Relaxed structures: R-3m PtCoO2(0001) on R-3c Al2O3(01-12)

10 cells of PtCoO2(0001) on 3 of Al2O3(01-12), with [10-10] along [01-1-1]; the film is strained by +4.9% and +1.2% in the plane and −1.0% along its normal. The learned potential PET-MAD placed the film on the substrate, for up to three pairs of terminations. DFT then relaxed up to 6 Å on each side of the interface, with the rest of the substrate held and the rest of the film rigid, and the same atoms of each slab alone.

The interface (60 Al, 20 Co, 130 O and 20 Pt atoms), relaxed in r2SCAN+rVV10:
230
Lattice="0 5.1145 0 -14.2472 0 0 0 0 40.96" pbc="T T F"
O -11.106 1.017 6.633
O -6.357 1.017 6.633
O -1.608 1.017 6.633
O -10.264 3.575 6.635
O -5.515 3.575 6.635
O -0.766 3.575 6.635
Al -9.633 0.123 7.042
Al -4.884 0.123 7.042
Al -0.135 0.123 7.042
Al -11.737 2.68 7.042
Al -6.988 2.68 7.042
Al -2.239 2.68 7.042
O -13.317 1.597 7.548
O -8.568 1.597 7.548
O -3.819 1.597 7.548
O -12.803 4.154 7.548
O -8.053 4.154 7.548
O -3.304 4.154 7.548
Al -11.89 0.474 8.323
Al -7.141 0.474 8.323
Al -2.392 0.474 8.323
Al -14.229 3.032 8.324
Al -9.48 3.032 8.324
Al -4.731 3.032 8.324
O -11.137 2.291 8.773
O -6.388 2.291 8.773
O -1.639 2.291 8.773
O -10.233 4.849 8.773
O -5.484 4.849 8.773
O -0.735 4.849 8.773
O -12.609 0.562 10.049
O -7.86 0.562 10.049
O -3.111 0.562 10.049
O -13.511 3.118 10.05
O -8.762 3.118 10.05
O -4.013 3.118 10.05
Al -11.872 2.348 10.435
Al -7.122 2.348 10.435
Al -2.373 2.348 10.435
Al -9.499 4.905 10.436
Al -4.75 4.905 10.436
Al -0.001 4.905 10.436
O -10.418 1.233 11.143
O -5.669 1.233 11.143
O -0.92 1.233 11.143
O -10.953 3.791 11.143
O -6.203 3.791 11.143
O -1.454 3.791 11.143
Al -11.873 0.119 11.851
Al -7.124 0.119 11.851
Al -2.374 0.119 11.851
Al -9.498 2.676 11.851
Al -4.749 2.676 11.851
Al 0 2.676 11.851
O -12.6 1.909 12.206
O -7.851 1.909 12.206
O -3.102 1.909 12.206
O -13.52 4.466 12.206
O -8.771 4.466 12.206
O -4.022 4.466 12.206
O -11.145 0.206 13.552
O -6.396 0.206 13.552
O -1.647 0.206 13.552
O -10.225 2.763 13.552
O -5.476 2.763 13.552
O -0.727 2.763 13.552
Al -11.873 1.996 13.907
Al -7.124 1.996 13.907
Al -2.374 1.996 13.907
Al -9.498 4.553 13.907
Al -4.749 4.553 13.907
Al 0 4.553 13.907
O -13.327 0.881 14.615
O -8.578 0.881 14.615
O -3.829 0.881 14.615
O -12.793 3.438 14.615
O -8.044 3.438 14.615
O -3.295 3.438 14.615
Al -9.498 2.323 15.323
Al -4.749 2.323 15.323
Al 0 2.323 15.323
Al -11.873 4.881 15.323
Al -7.124 4.881 15.323
Al -2.374 4.881 15.323
O -11.145 1.556 15.678
O -6.396 1.556 15.678
O -1.647 1.556 15.678
O -10.225 4.114 15.678
O -5.476 4.114 15.678
O -0.727 4.114 15.678
O -13.52 2.411 17.023
O -8.771 2.411 17.023
O -4.022 2.411 17.023
O -12.6 4.968 17.023
O -7.851 4.968 17.023
O -3.102 4.968 17.023
Al -11.873 1.643 17.379
Al -7.124 1.643 17.379
Al -2.374 1.643 17.379
Al -9.498 4.201 17.379
Al -4.749 4.201 17.379
Al 0 4.201 17.379
O -10.421 0.53 18.087
O -5.668 0.529 18.091
O -0.917 0.527 18.085
O -10.956 3.084 18.085
O -6.205 3.086 18.091
O -1.452 3.087 18.087
Al -9.49 1.969 18.799
Al -4.755 1.973 18.81
Al -0.004 1.971 18.782
Al -11.869 4.528 18.782
Al -7.118 4.531 18.81
Al -2.383 4.526 18.799
O -12.607 1.205 19.16
O -7.85 1.201 19.162
O -3.101 1.201 19.153
O -13.512 3.763 19.16
O -8.772 3.758 19.153
O -4.022 3.758 19.162
O -10.232 2.06 20.496
O -5.475 2.054 20.513
O -0.729 2.055 20.475
O -11.144 4.612 20.475
O -6.398 4.612 20.513
O -1.64 4.617 20.496
Al -11.855 1.307 20.842
Al -0.017 3.864 20.843
Al -7.125 1.286 20.882
Al -2.386 1.279 20.856
Al -9.487 3.836 20.856
Al -4.747 3.844 20.882
O -13.324 0.163 21.595
O -8.594 0.161 21.57
O -3.792 0.16 21.578
O -12.795 2.72 21.595
O -8.081 2.717 21.578
O -3.279 2.718 21.57
Al -0.005 1.653 22.19
Al -11.867 4.21 22.191
Al -9.508 1.616 22.331
Al -4.714 1.62 22.324
Al -7.159 4.177 22.324
Al -2.365 4.173 22.331
O -11.194 0.789 22.597
O -6.362 0.802 22.628
O -1.51 0.784 22.618
O -10.362 3.342 22.618
O -0.678 3.346 22.597
O -5.51 3.359 22.629
Pt -11.82 0.881 24.59
Pt -3.885 1.265 24.608
Pt -0.05 3.438 24.589
Pt -7.987 3.822 24.609
Pt -1.218 0.942 24.667
Pt -6.531 0.96 24.69
Pt -9.12 1.268 24.661
Pt -10.653 3.499 24.667
Pt -5.34 3.518 24.69
Pt -2.751 3.825 24.662
O -12.289 0.925 26.567
O -13.827 3.483 26.567
O -6.64 0.963 26.698
O -0.986 0.955 26.654
O -10.884 3.512 26.654
O -5.229 3.521 26.698
O -9.477 0.943 26.813
O -3.78 0.947 26.812
O -8.089 3.504 26.812
O -2.392 3.5 26.813
Co -13.768 0.064 27.547
Co -12.349 2.622 27.547
Co -10.922 0.083 27.629
Co -0.947 2.64 27.629
Co -8.079 0.074 27.689
Co -5.215 0.095 27.659
Co -2.374 0.075 27.686
Co -9.495 2.632 27.686
Co -3.79 2.631 27.689
Co -6.654 2.652 27.659
O -13.745 1.748 28.523
O -12.372 4.306 28.523
O -10.966 1.772 28.564
O -8.062 1.782 28.6
O -5.234 1.769 28.589
O -2.351 1.782 28.597
O -9.518 4.339 28.597
O -6.635 4.327 28.589
O -3.808 4.339 28.6
O -0.903 4.33 28.564
Pt -13.772 1.777 30.573
Pt -10.922 1.777 30.573
Pt -8.073 1.777 30.573
Pt -5.223 1.777 30.573
Pt -2.374 1.777 30.573
Pt -12.347 4.335 30.573
Pt -9.498 4.335 30.573
Pt -6.648 4.335 30.573
Pt -3.799 4.335 30.573
Pt -0.949 4.335 30.573
O -13.774 1.782 32.544
O -10.925 1.782 32.544
O -8.075 1.782 32.544
O -5.226 1.782 32.544
O -2.376 1.782 32.544
O -12.349 4.339 32.544
O -9.5 4.339 32.544
O -6.65 4.339 32.544
O -3.801 4.339 32.544
O -0.952 4.339 32.544
Co -12.349 0.917 33.507
Co -9.499 0.917 33.507
Co -6.65 0.917 33.507
Co -3.8 0.917 33.507
Co -0.951 0.917 33.507
Co -13.774 3.474 33.507
Co -10.924 3.474 33.507
Co -8.075 3.474 33.507
Co -5.225 3.474 33.507
Co -2.376 3.474 33.507
O -13.773 0.059 34.345
O -10.923 0.059 34.345
O -8.074 0.059 34.345
O -5.224 0.059 34.345
O -2.375 0.059 34.345
O -12.348 2.616 34.345
O -9.499 2.616 34.345
O -6.649 2.616 34.345
O -3.8 2.616 34.345
O -0.95 2.616 34.345

The strained slab of R-3m PtCoO2(0001) alone (20 Co, 40 O and 20 Pt atoms), relaxed in r2SCAN+rVV10:
80
Lattice="0 5.1145 0 -14.2472 0 0 0 0 23.04" pbc="T T F"
Pt -12.345 0.94 6.724
Pt -9.495 0.94 6.724
Pt -6.646 0.94 6.724
Pt -3.796 0.94 6.724
Pt -0.947 0.94 6.724
Pt -13.769 3.498 6.724
Pt -10.92 3.498 6.724
Pt -8.07 3.498 6.724
Pt -5.221 3.498 6.724
Pt -2.372 3.498 6.724
O -12.345 0.965 8.722
O -9.495 0.965 8.722
O -6.646 0.965 8.722
O -3.796 0.965 8.722
O -0.947 0.965 8.722
O -13.769 3.522 8.722
O -10.92 3.522 8.722
O -8.071 3.522 8.722
O -5.221 3.522 8.722
O -2.372 3.522 8.722
Co -13.769 0.101 9.652
Co -10.92 0.101 9.652
Co -8.071 0.101 9.652
Co -5.221 0.101 9.652
Co -2.372 0.101 9.652
Co -12.345 2.658 9.652
Co -9.495 2.658 9.652
Co -6.646 2.658 9.652
Co -3.796 2.658 9.652
Co -0.947 2.658 9.652
O -13.77 1.793 10.59
O -10.92 1.793 10.59
O -8.071 1.793 10.59
O -5.221 1.793 10.59
O -2.372 1.793 10.59
O -12.345 4.351 10.59
O -9.495 4.351 10.59
O -6.646 4.351 10.59
O -3.796 4.351 10.59
O -0.947 4.351 10.59
Pt -13.771 1.794 12.587
Pt -10.922 1.794 12.587
Pt -8.072 1.794 12.587
Pt -5.223 1.794 12.587
Pt -2.374 1.794 12.587
Pt -12.347 4.351 12.587
Pt -9.497 4.351 12.587
Pt -6.648 4.351 12.587
Pt -3.798 4.351 12.587
Pt -0.949 4.351 12.587
O -13.774 1.798 14.558
O -10.924 1.798 14.558
O -8.075 1.798 14.558
O -5.225 1.798 14.558
O -2.376 1.798 14.558
O -12.349 4.356 14.558
O -9.5 4.356 14.558
O -6.65 4.356 14.558
O -3.801 4.356 14.558
O -0.951 4.356 14.558
Co -12.349 0.933 15.521
Co -9.499 0.933 15.521
Co -6.65 0.933 15.521
Co -3.8 0.933 15.521
Co -0.951 0.933 15.521
Co -13.773 3.49 15.521
Co -10.924 3.49 15.521
Co -8.074 3.49 15.521
Co -5.225 3.49 15.521
Co -2.376 3.49 15.521
O -13.773 0.075 16.36
O -10.923 0.075 16.36
O -8.074 0.075 16.36
O -5.224 0.075 16.36
O -2.375 0.075 16.36
O -12.348 2.633 16.36
O -9.498 2.633 16.36
O -6.649 2.633 16.36
O -3.8 2.633 16.36
O -0.95 2.633 16.36
